Relaxed structures from a DFT study of Si on P's site at the coherent twin boundary on (111) in GaP (F-43m); a rotation twin

They can include metastable forms, forms that only their symmetry keeps from distorting, and reference structures, such as a clean host or a free molecule. Many lattices were held, and may come from another functional. Learned potentials proposed many of the starting structures, and made any amorphous part.

A periodic cell with the fault and a point defect at one site (144 Ga, 143 P and 1 Si atoms, charge -1), relaxed in r2SCAN:
288
Lattice="11.5961 -6.695 0 0 13.3901 0 0 0 37.8991" pbc="T T T"
P 5.797 -3.344 2.351
P 9.665 -3.346 2.352
P 0.003 0.001 2.354
P 3.869 0.002 2.352
P 7.734 0.001 2.356
P 1.936 3.349 2.352
P 9.667 3.348 2.352
P 5.805 3.351 2.351
P 0.003 6.692 2.351
P 3.868 6.696 2.356
P 7.733 6.697 2.352
P 1.935 10.043 2.352
Ga 7.729 -4.459 3.142
Ga 1.937 -1.115 3.148
Ga 0.003 2.234 3.148
Ga 3.873 2.236 3.142
Ga 9.665 5.58 3.148
Ga 0.003 8.923 3.142
Ga 5.8 -1.113 3.15
Ga 9.666 -1.116 3.15
Ga 7.735 2.234 3.15
Ga 1.936 5.579 3.15
Ga 5.803 5.582 3.15
Ga 3.867 8.929 3.15
P 7.727 -4.459 5.498
P 1.935 -1.115 5.506
P 5.799 -1.114 5.512
P 9.667 -1.118 5.512
P 0.004 2.231 5.506
P 3.877 2.236 5.498
P 7.737 2.233 5.512
P 1.936 5.577 5.512
P 5.804 5.581 5.512
P 9.668 5.58 5.506
P 0.004 8.918 5.498
P 3.867 8.929 5.512
Ga 9.657 -5.573 6.296
Ga 3.864 -2.229 6.309
Ga 7.732 -2.232 6.304
Ga 1.947 1.122 6.295
Ga 5.803 1.118 6.304
Ga 9.669 1.114 6.304
Ga 0.004 4.458 6.309
Ga 3.872 4.463 6.304
Ga 7.739 4.466 6.309
Ga 1.935 7.809 6.304
Ga 5.801 7.813 6.304
Ga 0.004 11.147 6.296
P 9.667 -5.58 8.64
P 1.936 1.115 8.639
P 0.004 11.158 8.64
P 3.863 -2.229 8.67
P 7.734 -2.234 8.665
P 5.801 1.116 8.665
P 9.669 1.115 8.665
P 0.004 4.455 8.67
P 3.87 4.461 8.665
P 7.741 4.466 8.67
P 1.935 7.81 8.665
P 5.802 7.811 8.664
Ga 9.664 -3.361 9.467
Ga 5.797 -3.345 9.461
Ga 0.004 -0.001 9.473
Ga 3.86 0.009 9.466
Ga 7.735 -0.001 9.459
Ga 1.94 3.334 9.466
Ga 5.807 3.35 9.461
Ga 9.68 3.35 9.467
Ga 0.004 6.689 9.462
Ga 3.869 6.694 9.459
Ga 7.744 6.704 9.466
Ga 1.924 10.045 9.466
P 5.795 -3.346 11.838
P 9.646 -3.342 11.843
Si 0.002 -0.001 11.837
P 3.883 0.012 11.842
P 7.733 -0.002 11.836
P 5.805 3.349 11.838
P 9.669 3.325 11.843
P 1.954 3.354 11.843
P 0.002 6.687 11.839
P 3.867 6.694 11.836
P 7.716 6.707 11.843
P 1.931 10.02 11.843
Ga 9.678 -5.589 12.622
Ga 3.855 -2.226 12.611
Ga 7.727 -2.227 12.619
Ga 1.921 1.106 12.622
Ga 5.808 1.115 12.619
Ga 9.661 1.107 12.619
Ga 0.002 4.448 12.611
Ga 3.872 4.468 12.619
Ga 7.744 4.468 12.611
Ga 1.937 7.802 12.619
Ga 5.791 7.81 12.619
Ga 0.001 11.172 12.622
P 7.726 -2.234 14.993
P 1.95 1.124 15.002
P 5.8 1.118 14.992
P 9.666 1.11 14.993
P 0 4.456 14.986
P 3.87 4.461 14.992
P 7.735 4.464 14.986
P 1.93 7.805 14.992
P 5.796 7.813 14.993
P 9.646 7.819 15.002
P 0 11.137 15.003
P 3.861 11.159 14.986
Ga 5.794 -1.116 15.771
Ga 9.663 -1.122 15.771
Ga -0.001 2.22 15.769
Ga 3.867 2.231 15.789
Ga 7.734 2.232 15.771
Ga 1.932 5.573 15.771
Ga 5.801 5.579 15.771
Ga 9.672 5.582 15.769
Ga 0 8.922 15.789
Ga 3.861 8.927 15.771
Ga 7.728 8.926 15.789
Ga 1.924 12.277 15.769
P 11.594 -4.465 18.147
P 5.794 -1.116 18.147
P 9.661 -1.12 18.147
P 7.731 2.231 18.147
P 1.931 5.575 18.147
P 5.798 5.579 18.147
P 9.661 5.577 18.147
P 3.861 8.926 18.147
P 1.931 12.272 18.147
P 3.871 2.234 18.16
P 11.594 2.221 18.16
P 7.721 8.929 18.16
Ga 9.661 -3.351 18.933
Ga 3.861 -0.001 18.933
Ga 7.729 -0.002 18.929
Ga 11.594 -0.009 18.938
Ga 1.93 3.344 18.933
Ga 5.801 3.349 18.938
Ga 9.663 3.347 18.933
Ga 3.863 6.693 18.929
Ga 7.73 6.694 18.933
Ga 11.594 6.693 18.93
Ga 1.929 10.042 18.933
Ga 5.79 10.044 18.938
P 9.66 -3.349 21.306
P 3.862 -0.001 21.306
P 7.728 -0.001 21.303
P 11.593 -0.005 21.309
P 1.929 3.347 21.306
P 5.798 3.348 21.309
P 9.66 3.346 21.306
P 3.862 6.694 21.303
P 7.727 6.694 21.306
P 11.593 6.694 21.305
P 1.929 10.041 21.306
P 5.792 10.043 21.309
Ga 7.727 -2.232 22.09
Ga 11.593 -2.236 22.094
Ga 1.929 1.115 22.09
Ga 5.795 1.115 22.09
Ga 9.66 1.114 22.09
Ga 3.862 4.463 22.09
Ga 7.73 4.464 22.094
Ga 11.593 4.462 22.09
Ga 1.929 7.809 22.09
Ga 5.794 7.81 22.09
Ga 9.66 7.81 22.09
Ga 3.86 11.159 22.094
P 7.726 -2.232 24.461
P 11.592 -2.233 24.464
P 1.929 1.116 24.461
P 5.795 1.116 24.461
P 9.659 1.115 24.461
P 3.862 4.463 24.461
P 7.728 4.464 24.464
P 11.592 4.463 24.461
P 1.929 7.81 24.461
P 5.793 7.811 24.461
P 9.66 7.811 24.462
P 3.861 11.159 24.464
Ga 11.592 -4.464 25.249
Ga 5.794 -1.116 25.248
Ga 9.659 -1.116 25.248
Ga 3.861 2.231 25.247
Ga 7.727 2.231 25.248
Ga 11.592 2.232 25.247
Ga 1.929 5.579 25.248
Ga 5.794 5.579 25.248
Ga 9.66 5.579 25.249
Ga 3.861 8.926 25.248
Ga 7.727 8.926 25.247
Ga 1.928 12.274 25.249
P 11.592 -4.463 27.616
P 5.794 -1.115 27.616
P 9.659 -1.115 27.616
P 3.861 2.232 27.615
P 7.727 2.232 27.616
P 11.592 2.232 27.615
P 1.929 5.58 27.616
P 5.794 5.58 27.616
P 9.659 5.58 27.616
P 3.861 8.927 27.616
P 7.726 8.927 27.615
P 1.928 12.275 27.616
Ga 9.659 -3.347 28.409
Ga 3.861 0.001 28.409
Ga 7.726 0.001 28.409
Ga 11.592 0.001 28.409
Ga 1.929 3.348 28.409
Ga 5.794 3.348 28.409
Ga 9.659 3.348 28.409
Ga 3.861 6.696 28.41
Ga 7.726 6.696 28.409
Ga 11.592 6.696 28.41
Ga 1.928 10.043 28.409
Ga 5.794 10.043 28.409
P 11.594 -6.694 30.788
P 5.796 -3.346 30.788
P 9.661 -3.346 30.788
P 3.863 0.001 30.788
P 7.728 0.001 30.788
P 11.594 0.001 30.788
P 1.931 3.349 30.788
P 5.796 3.349 30.788
P 9.661 3.349 30.788
P 3.863 6.696 30.788
P 7.728 6.697 30.788
P 1.93 10.044 30.788
Ga 7.729 -4.462 31.58
Ga 11.594 -4.462 31.579
Ga 1.931 -1.114 31.579
Ga 5.796 -1.114 31.579
Ga 9.661 -1.115 31.579
Ga 3.863 2.233 31.58
Ga 7.729 2.233 31.58
Ga 11.594 2.233 31.58
Ga 1.931 5.58 31.58
Ga 5.796 5.581 31.579
Ga 9.661 5.58 31.579
Ga 3.863 8.928 31.579
P 7.73 -4.461 33.944
P 1.932 -1.114 33.943
P 5.798 -1.114 33.943
P 9.663 -1.114 33.943
P 0 2.233 33.942
P 3.865 2.234 33.944
P 7.73 2.233 33.943
P 1.932 5.581 33.943
P 5.798 5.581 33.943
P 9.663 5.581 33.943
P 0 8.928 33.944
P 3.865 8.928 33.943
Ga 9.663 -5.577 34.735
Ga 3.864 -2.229 34.733
Ga 7.731 -2.229 34.735
Ga 1.933 1.118 34.735
Ga 5.798 1.117 34.735
Ga 9.663 1.117 34.735
Ga 0 4.464 34.733
Ga 3.865 4.466 34.735
Ga 7.731 4.466 34.733
Ga 1.933 7.812 34.735
Ga 5.798 7.813 34.735
Ga 0 11.16 34.735
P 9.665 -5.577 37.098
P 3.866 -2.229 37.095
P 7.732 -2.229 37.098
P 1.934 1.118 37.098
P 5.801 1.118 37.098
P 9.665 1.118 37.098
P 0.002 4.464 37.095
P 3.868 4.466 37.098
P 7.733 4.466 37.095
P 1.934 7.813 37.098
P 5.799 7.814 37.098
P 0.001 11.161 37.098
Ga 5.798 -3.344 37.889
Ga 9.665 -3.345 37.89
Ga 0.002 0.002 37.892
Ga 3.868 0.003 37.89
Ga 7.733 0.002 37.893
Ga 9.665 3.35 37.89
Ga 1.935 3.35 37.89
Ga 5.802 3.351 37.889
Ga 0.002 6.695 37.889
Ga 3.867 6.698 37.893
Ga 7.732 6.698 37.89
Ga 1.935 10.045 37.89

A periodic cell with the fault and a point defect at one site (144 Ga, 143 P and 1 Si atoms, charge -1), relaxed in r2SCAN:
288
Lattice="11.5961 -6.695 0 0 13.3901 0 0 0 37.8991" pbc="T T T"
P 9.653 -3.343 2.342
P 5.802 3.352 2.342
P 1.93 10.034 2.342
P 11.594 -6.694 2.352
P 3.861 0.001 2.352
P 7.726 0.001 2.355
P 11.593 -0.002 2.355
P 1.929 3.346 2.352
P 9.662 3.349 2.355
P 3.862 6.693 2.355
P 7.729 6.696 2.355
P 5.793 10.043 2.355
Ga 7.727 -4.461 3.148
Ga 11.582 -4.457 3.142
Ga 9.658 -1.117 3.148
Ga 3.872 2.238 3.142
Ga 7.728 2.234 3.148
Ga 11.595 2.23 3.148
Ga 5.797 5.579 3.148
Ga 3.86 8.925 3.148
Ga 1.93 12.262 3.142
Ga 5.792 -1.114 3.153
Ga 1.93 5.576 3.153
Ga 9.663 5.581 3.153
P 11.591 -4.463 5.488
P 5.791 -1.115 5.514
P 9.66 -1.118 5.51
P 3.863 2.232 5.488
P 7.725 2.231 5.509
P 11.593 2.232 5.509
P 1.928 5.575 5.514
P 5.794 5.577 5.51
P 9.663 5.58 5.514
P 3.86 8.927 5.509
P 7.728 8.926 5.51
P 1.929 12.272 5.488
Ga 9.668 -5.574 6.307
Ga 7.725 -2.231 6.302
Ga 11.591 -2.243 6.307
Ga 1.929 1.115 6.313
Ga 5.786 1.121 6.307
Ga 9.659 1.115 6.296
Ga 3.862 4.452 6.307
Ga 7.73 4.464 6.302
Ga 1.929 7.807 6.302
Ga 5.794 7.81 6.296
Ga 0.006 11.161 6.307
Ga 3.852 11.162 6.307
P 7.731 -2.236 8.667
P 11.592 -2.214 8.671
Si 1.929 1.115 8.662
P 5.811 1.104 8.671
P 9.659 1.114 8.66
P 3.861 4.481 8.671
P 7.723 4.459 8.667
P 11.575 4.452 8.671
P 1.929 7.814 8.667
P 5.794 7.809 8.66
P 9.643 7.8 8.671
P 3.878 11.147 8.671
Ga 9.67 -3.355 9.447
Ga 0.009 0.005 9.448
Ga 3.849 0.006 9.448
Ga 7.736 -0.001 9.448
Ga 11.588 0.006 9.447
Ga 1.929 3.331 9.448
Ga 5.784 3.34 9.447
Ga 9.656 3.338 9.448
Ga 3.867 6.7 9.448
Ga 7.718 6.694 9.448
Ga 5.798 10.033 9.447
Ga 1.929 10.052 9.447
P 9.666 -3.352 11.836
P 3.876 -0.009 11.845
P 7.731 -0.003 11.835
P 11.594 0.001 11.835
P 5.791 3.343 11.836
P 9.659 3.344 11.835
P 1.93 3.361 11.845
P 3.864 6.696 11.835
P 7.726 6.692 11.835
P 11.581 6.686 11.845
P 1.93 10.046 11.836
P 5.798 10.039 11.835
Ga 3.866 -2.23 12.626
Ga 7.733 -2.236 12.617
Ga 1.931 1.114 12.602
Ga 5.794 1.109 12.626
Ga 9.661 1.114 12.62
Ga 0.002 4.463 12.626
Ga 3.858 4.463 12.626
Ga 7.724 4.459 12.617
Ga 11.59 4.465 12.626
Ga 1.931 7.814 12.617
Ga 5.796 7.809 12.62
Ga 9.663 7.804 12.626
P 7.73 -2.233 14.991
P 11.592 -2.231 14.998
P 1.932 1.114 14.984
P 5.801 1.117 14.998
P 9.663 1.114 14.994
P 3.869 4.464 14.998
P 7.731 4.462 14.991
P 1.932 7.809 14.991
P 5.798 7.81 14.994
P 9.66 7.811 14.998
P 0 11.153 14.998
P 3.865 11.153 14.998
Ga 7.729 -4.463 15.779
Ga 1.933 -1.114 15.774
Ga 5.797 -1.117 15.776
Ga 9.661 -1.117 15.779
Ga 0.002 2.229 15.774
Ga 3.862 2.229 15.774
Ga 7.732 2.232 15.779
Ga 1.933 5.577 15.776
Ga 5.8 5.579 15.779
Ga 9.663 5.578 15.776
Ga 0 8.924 15.779
Ga 3.864 8.923 15.779
P 1.934 -1.117 18.148
P 5.8 -1.117 18.15
P 0.002 2.231 18.148
P 3.867 2.231 18.148
P 1.934 5.578 18.149
P 9.665 5.578 18.149
P 7.731 -4.463 18.151
P 9.663 -1.116 18.151
P 7.734 2.232 18.151
P 5.801 5.579 18.151
P 0.002 8.924 18.151
P 3.867 8.924 18.151
Ga 5.799 -3.348 18.936
Ga 9.665 -3.348 18.934
Ga 0.002 0 18.934
Ga 3.867 -0.001 18.934
Ga 7.731 0 18.936
Ga 1.934 3.346 18.934
Ga 5.8 3.347 18.934
Ga 9.666 3.347 18.936
Ga 0.002 6.693 18.936
Ga 3.867 6.693 18.936
Ga 7.733 6.695 18.936
Ga 1.934 10.042 18.934
P 5.801 -3.347 21.307
P 9.666 -3.347 21.305
P 0.003 0 21.305
P 3.868 0 21.305
P 7.733 0.001 21.306
P 1.936 3.348 21.305
P 5.801 3.348 21.306
P 9.667 3.348 21.306
P 0.003 6.695 21.307
P 3.869 6.695 21.306
P 7.734 6.696 21.306
P 1.936 10.043 21.305
Ga 9.667 -5.579 22.093
Ga 3.868 -2.231 22.093
Ga 7.734 -2.231 22.092
Ga 1.936 1.116 22.092
Ga 5.801 1.116 22.093
Ga 9.666 1.116 22.093
Ga 0.003 4.463 22.093
Ga 3.868 4.463 22.093
Ga 7.734 4.464 22.092
Ga 1.936 7.811 22.092
Ga 5.801 7.811 22.093
Ga 0.003 11.159 22.093
P 9.668 -5.578 24.462
P 3.869 -2.231 24.462
P 7.735 -2.231 24.461
P 1.937 1.117 24.461
P 5.802 1.117 24.461
P 9.667 1.117 24.462
P 0.004 4.464 24.462
P 3.869 4.464 24.461
P 7.735 4.464 24.461
P 1.937 7.812 24.461
P 5.802 7.812 24.462
P 0.004 11.16 24.461
Ga 7.735 -4.462 25.249
Ga 1.937 -1.115 25.249
Ga 5.802 -1.115 25.249
Ga 9.667 -1.115 25.249
Ga 0.004 2.233 25.249
Ga 3.869 2.232 25.249
Ga 7.735 2.233 25.249
Ga 1.937 5.58 25.249
Ga 5.802 5.58 25.249
Ga 9.667 5.58 25.249
Ga 0.004 8.928 25.249
Ga 3.869 8.928 25.249
P 7.735 -4.461 27.615
P 1.937 -1.114 27.615
P 5.802 -1.114 27.615
P 9.667 -1.114 27.615
P 0.004 2.234 27.615
P 3.869 2.233 27.615
P 7.735 2.234 27.615
P 1.937 5.581 27.615
P 5.802 5.581 27.615
P 9.667 5.581 27.615
P 0.004 8.929 27.615
P 3.869 8.928 27.615
Ga 5.802 -3.346 28.41
Ga 9.667 -3.346 28.411
Ga 0.004 0.002 28.41
Ga 3.869 0.002 28.41
Ga 7.734 0.002 28.41
Ga 1.936 3.349 28.41
Ga 5.802 3.349 28.411
Ga 9.667 3.349 28.41
Ga 0.004 6.697 28.41
Ga 3.869 6.697 28.41
Ga 7.734 6.697 28.41
Ga 1.936 10.044 28.411
P 5.8 -3.346 30.787
P 9.666 -3.346 30.788
P 0.003 0.002 30.787
P 3.867 0.002 30.786
P 7.733 0.002 30.787
P 1.935 3.349 30.786
P 5.8 3.349 30.788
P 9.666 3.349 30.787
P 0.002 6.697 30.787
P 3.868 6.697 30.787
P 7.733 6.697 30.787
P 1.935 10.044 30.787
Ga 7.733 -4.462 31.581
Ga 1.935 -1.114 31.581
Ga 5.8 -1.114 31.579
Ga 9.665 -1.114 31.581
Ga 0.002 2.234 31.581
Ga 3.867 2.233 31.581
Ga 7.733 2.233 31.581
Ga 1.935 5.58 31.579
Ga 5.8 5.581 31.581
Ga 9.666 5.581 31.579
Ga 0.002 8.928 31.581
Ga 3.868 8.928 31.581
P 7.73 -4.462 33.943
P 1.933 -1.114 33.943
P 5.797 -1.114 33.94
P 9.663 -1.114 33.943
P 0 2.233 33.943
P 3.865 2.233 33.943
P 7.731 2.233 33.943
P 1.933 5.579 33.94
P 5.799 5.581 33.942
P 9.665 5.581 33.94
P 0 8.928 33.942
P 3.866 8.928 33.943
Ga 9.663 -5.578 34.735
Ga 3.865 -2.23 34.735
Ga 7.729 -2.229 34.733
Ga 1.933 1.117 34.737
Ga 5.798 1.117 34.735
Ga 9.663 1.117 34.737
Ga 0 4.465 34.735
Ga 3.865 4.465 34.735
Ga 7.733 4.466 34.733
Ga 1.933 7.81 34.733
Ga 5.798 7.812 34.737
Ga 0 11.159 34.735
P 9.661 -5.578 37.096
P 3.863 -2.231 37.096
P 7.725 -2.228 37.093
P 11.594 -2.231 37.096
P 1.931 1.117 37.098
P 5.796 1.117 37.096
P 9.661 1.117 37.099
P 3.864 4.464 37.096
P 7.733 4.467 37.094
P 11.595 4.464 37.096
P 1.931 7.807 37.093
P 5.796 7.812 37.099
Ga 11.594 -6.694 37.893
Ga 5.795 -3.346 37.893
Ga 9.657 -3.343 37.885
Ga 3.864 0.001 37.893
Ga 7.727 0.002 37.893
Ga 11.594 0 37.893
Ga 1.931 3.35 37.893
Ga 9.663 3.35 37.893
Ga 5.801 3.351 37.885
Ga 3.863 6.694 37.893
Ga 7.73 6.697 37.893
Ga 1.931 10.038 37.885

A periodic cell with the fault and a point defect at one site (144 Ga, 143 P and 1 Si atoms, charge -1), relaxed in r2SCAN:
288
Lattice="11.5961 -6.695 0 0 13.3901 0 0 0 37.8991" pbc="T T T"
P 5.796 -3.347 2.353
P 9.662 -3.347 2.354
P -0.001 0 2.354
P 3.864 0 2.354
P 7.729 0.001 2.353
P 1.932 3.348 2.354
P 5.797 3.348 2.354
P 9.663 3.348 2.353
P -0.001 6.694 2.353
P 3.865 6.694 2.353
P 7.731 6.696 2.353
P 1.932 10.043 2.354
Ga 7.729 -4.462 3.146
Ga 1.932 -1.115 3.148
Ga 5.797 -1.115 3.148
Ga 9.661 -1.115 3.146
Ga -0.001 2.232 3.148
Ga 3.864 2.232 3.148
Ga 7.731 2.233 3.146
Ga 1.932 5.579 3.147
Ga 5.798 5.58 3.146
Ga 9.662 5.579 3.147
Ga -0.001 8.926 3.146
Ga 3.864 8.926 3.146
P 7.727 -4.461 5.507
P 11.594 -4.462 5.509
P 1.93 -1.114 5.509
P 5.795 -1.114 5.509
P 9.659 -1.114 5.507
P 3.863 2.233 5.509
P 7.73 2.234 5.507
P 11.594 2.231 5.507
P 1.93 5.58 5.509
P 5.798 5.581 5.507
P 9.662 5.581 5.509
P 3.863 8.926 5.507
Ga 9.659 -5.576 6.3
Ga 7.728 -2.23 6.304
Ga 11.591 -2.23 6.301
Ga 1.931 1.117 6.309
Ga 5.798 1.119 6.301
Ga 9.661 1.117 6.304
Ga 3.866 4.465 6.3
Ga 7.729 4.465 6.304
Ga 11.595 4.462 6.301
Ga 1.931 7.811 6.304
Ga 5.796 7.812 6.304
Ga 3.862 11.157 6.3
P 9.657 -5.576 8.657
P 7.729 -2.231 8.665
P 11.59 -2.228 8.657
P 1.93 1.117 8.665
P 5.799 1.119 8.658
P 9.661 1.117 8.664
P 3.866 4.467 8.657
P 7.728 4.464 8.665
P 11.594 4.46 8.657
P 1.93 7.812 8.665
P 5.796 7.812 8.664
P 3.863 11.156 8.657
Ga 5.795 -3.346 9.465
Ga 9.662 -3.347 9.466
Ga 3.871 -0.003 9.457
Ga 7.728 0.001 9.465
Ga 11.594 0.001 9.465
Ga 5.795 3.348 9.466
Ga 9.662 3.349 9.465
Ga 1.93 3.358 9.457
Ga 3.864 6.696 9.465
Ga 7.729 6.696 9.465
Ga 11.586 6.691 9.457
Ga 1.931 10.045 9.466
P 5.793 -3.345 11.837
P 9.664 -3.348 11.839
P 3.863 0.001 11.815
P 7.726 0.002 11.837
P 11.593 0 11.837
P 5.791 3.347 11.839
P 9.661 3.349 11.837
P 1.929 3.35 11.815
P 3.862 6.695 11.837
P 7.728 6.697 11.837
P 11.592 6.696 11.815
P 1.93 10.048 11.839
Ga 9.669 -5.583 12.636
Ga 3.862 -2.22 12.636
Ga 7.73 -2.232 12.629
Ga 1.929 1.117 12.646
Ga 5.786 1.111 12.636
Ga 9.66 1.117 12.628
Ga 0.006 4.46 12.636
Ga 3.852 4.46 12.636
Ga 7.725 4.463 12.629
Ga 11.592 4.475 12.636
Ga 1.929 7.815 12.629
Ga 5.795 7.812 12.628
P 9.645 -5.567 14.999
P 7.724 -2.228 14.994
P 11.577 -2.221 15
Si 1.93 1.117 14.996
P 5.811 1.128 15
P 9.661 1.117 14.992
P 11.595 4.446 14.999
P 3.88 4.473 15
P 7.732 4.467 14.994
P 1.93 7.808 14.994
P 5.795 7.812 14.992
P 3.862 11.141 15
Ga 1.93 -1.1 15.774
Ga 5.786 -1.109 15.768
Ga 9.657 -1.109 15.772
Ga 0.01 2.226 15.773
Ga 3.85 2.225 15.774
Ga 7.736 2.233 15.772
Ga 11.59 2.227 15.772
Ga 1.931 5.57 15.768
Ga 5.8 5.587 15.772
Ga 9.67 5.586 15.768
Ga 3.866 8.921 15.772
Ga 7.721 8.928 15.772
P 7.727 -4.459 18.148
P 5.793 -1.113 18.144
P 9.658 -1.116 18.147
P 7.731 2.236 18.148
P 1.931 5.575 18.144
P 5.8 5.58 18.148
P 9.666 5.582 18.144
P 0 8.924 18.148
P 3.861 8.924 18.148
P 11.577 -4.452 18.157
P 3.881 2.243 18.157
P 1.931 12.254 18.157
Ga 5.793 -3.345 18.927
Ga 9.659 -3.346 18.944
Ga 0.008 0.006 18.923
Ga 3.855 0.006 18.924
Ga 7.726 0.002 18.927
Ga 11.594 -0.003 18.927
Ga 1.931 3.338 18.924
Ga 5.799 3.349 18.945
Ga 9.665 3.35 18.927
Ga 3.864 6.692 18.927
Ga 7.732 6.697 18.927
Ga 1.93 10.04 18.945
P 5.796 -3.347 21.303
P 9.656 -3.344 21.316
P 0 0 21.302
P 3.865 -0.001 21.302
P 7.729 0.001 21.303
P 1.932 3.347 21.302
P 9.665 3.348 21.303
P 5.805 3.351 21.316
P 0 6.692 21.303
P 3.865 6.692 21.303
P 7.732 6.696 21.303
P 1.932 10.034 21.316
Ga 9.665 -5.579 22.089
Ga 3.864 -2.231 22.089
Ga 7.726 -2.229 22.093
Ga 1.933 1.115 22.086
Ga 5.796 1.116 22.089
Ga 9.663 1.116 22.085
Ga 0 4.461 22.089
Ga 3.865 4.461 22.089
Ga 7.736 4.466 22.093
Ga 1.933 7.804 22.093
Ga 5.798 7.81 22.085
Ga 0.001 11.159 22.089
P 9.665 -5.581 24.462
P 3.867 -2.233 24.462
P 7.729 -2.231 24.465
P 1.934 1.114 24.46
P 5.8 1.114 24.462
P 9.665 1.115 24.459
P 0.001 4.462 24.462
P 3.867 4.462 24.462
P 7.735 4.464 24.465
P 1.934 7.806 24.465
P 5.8 7.81 24.459
P 0.001 11.157 24.462
Ga 7.732 -4.465 25.245
Ga 1.934 -1.117 25.246
Ga 5.798 -1.116 25.249
Ga 9.664 -1.117 25.245
Ga 0.002 2.23 25.245
Ga 3.866 2.23 25.245
Ga 7.733 2.23 25.245
Ga 1.934 5.575 25.249
Ga 5.8 5.578 25.245
Ga 9.667 5.579 25.249
Ga 0.001 8.925 25.245
Ga 3.867 8.925 25.245
P 7.733 -4.465 27.615
P 1.935 -1.118 27.616
P 5.8 -1.117 27.618
P 9.666 -1.117 27.615
P 0.003 2.23 27.616
P 3.868 2.23 27.616
P 7.734 2.23 27.615
P 1.935 5.576 27.618
P 5.801 5.578 27.615
P 9.667 5.578 27.618
P 0.002 8.925 27.615
P 3.868 8.924 27.615
Ga 5.8 -3.35 28.408
Ga 9.666 -3.35 28.407
Ga 0.003 -0.002 28.409
Ga 3.867 -0.002 28.408
Ga 7.733 -0.002 28.408
Ga 1.935 3.345 28.408
Ga 5.8 3.346 28.407
Ga 9.666 3.345 28.408
Ga 0.002 6.693 28.408
Ga 3.868 6.693 28.408
Ga 7.733 6.693 28.408
Ga 1.935 10.04 28.407
P 5.801 -3.349 30.788
P 9.666 -3.349 30.788
P 0.003 -0.002 30.789
P 3.868 -0.002 30.789
P 7.734 -0.002 30.788
P 1.936 3.345 30.789
P 5.801 3.346 30.788
P 9.667 3.345 30.788
P 0.003 6.693 30.788
P 3.869 6.693 30.788
P 7.734 6.693 30.788
P 1.936 10.041 30.788
Ga 7.734 -4.465 31.578
Ga 1.936 -1.118 31.578
Ga 5.801 -1.117 31.578
Ga 9.666 -1.118 31.578
Ga 0.003 2.23 31.578
Ga 3.869 2.23 31.578
Ga 7.734 2.23 31.578
Ga 1.936 5.577 31.578
Ga 5.801 5.577 31.578
Ga 9.667 5.577 31.578
Ga 0.003 8.925 31.578
Ga 3.868 8.925 31.578
P 7.733 -4.465 33.943
P 1.935 -1.117 33.944
P 5.8 -1.117 33.943
P 9.666 -1.117 33.943
P 0.002 2.23 33.943
P 3.868 2.23 33.943
P 7.733 2.23 33.943
P 1.935 5.578 33.943
P 5.801 5.578 33.943
P 9.666 5.578 33.943
P 0.002 8.925 33.943
P 3.868 8.925 33.943
Ga 9.666 -5.58 34.733
Ga 3.868 -2.233 34.733
Ga 7.733 -2.233 34.733
Ga 1.935 1.115 34.733
Ga 5.8 1.114 34.733
Ga 9.666 1.115 34.733
Ga 0.002 4.462 34.733
Ga 3.868 4.462 34.733
Ga 7.733 4.462 34.733
Ga 1.935 7.81 34.733
Ga 5.8 7.809 34.733
Ga 0.002 11.157 34.733
P 9.665 -5.58 37.098
P 3.866 -2.233 37.098
P 7.732 -2.233 37.098
P 1.934 1.114 37.098
P 5.799 1.115 37.098
P 9.665 1.114 37.098
P 0.001 4.462 37.098
P 3.867 4.462 37.098
P 7.732 4.462 37.098
P 1.934 7.809 37.098
P 5.799 7.809 37.098
P 0.001 11.157 37.098
Ga 5.799 -3.348 37.889
Ga 9.665 -3.349 37.89
Ga 0.001 -0.001 37.89
Ga 3.867 -0.002 37.89
Ga 7.732 -0.001 37.889
Ga 1.934 3.346 37.89
Ga 5.799 3.346 37.89
Ga 9.665 3.346 37.889
Ga 0.001 6.694 37.889
Ga 3.867 6.693 37.889
Ga 7.732 6.694 37.889
Ga 1.934 10.041 37.89
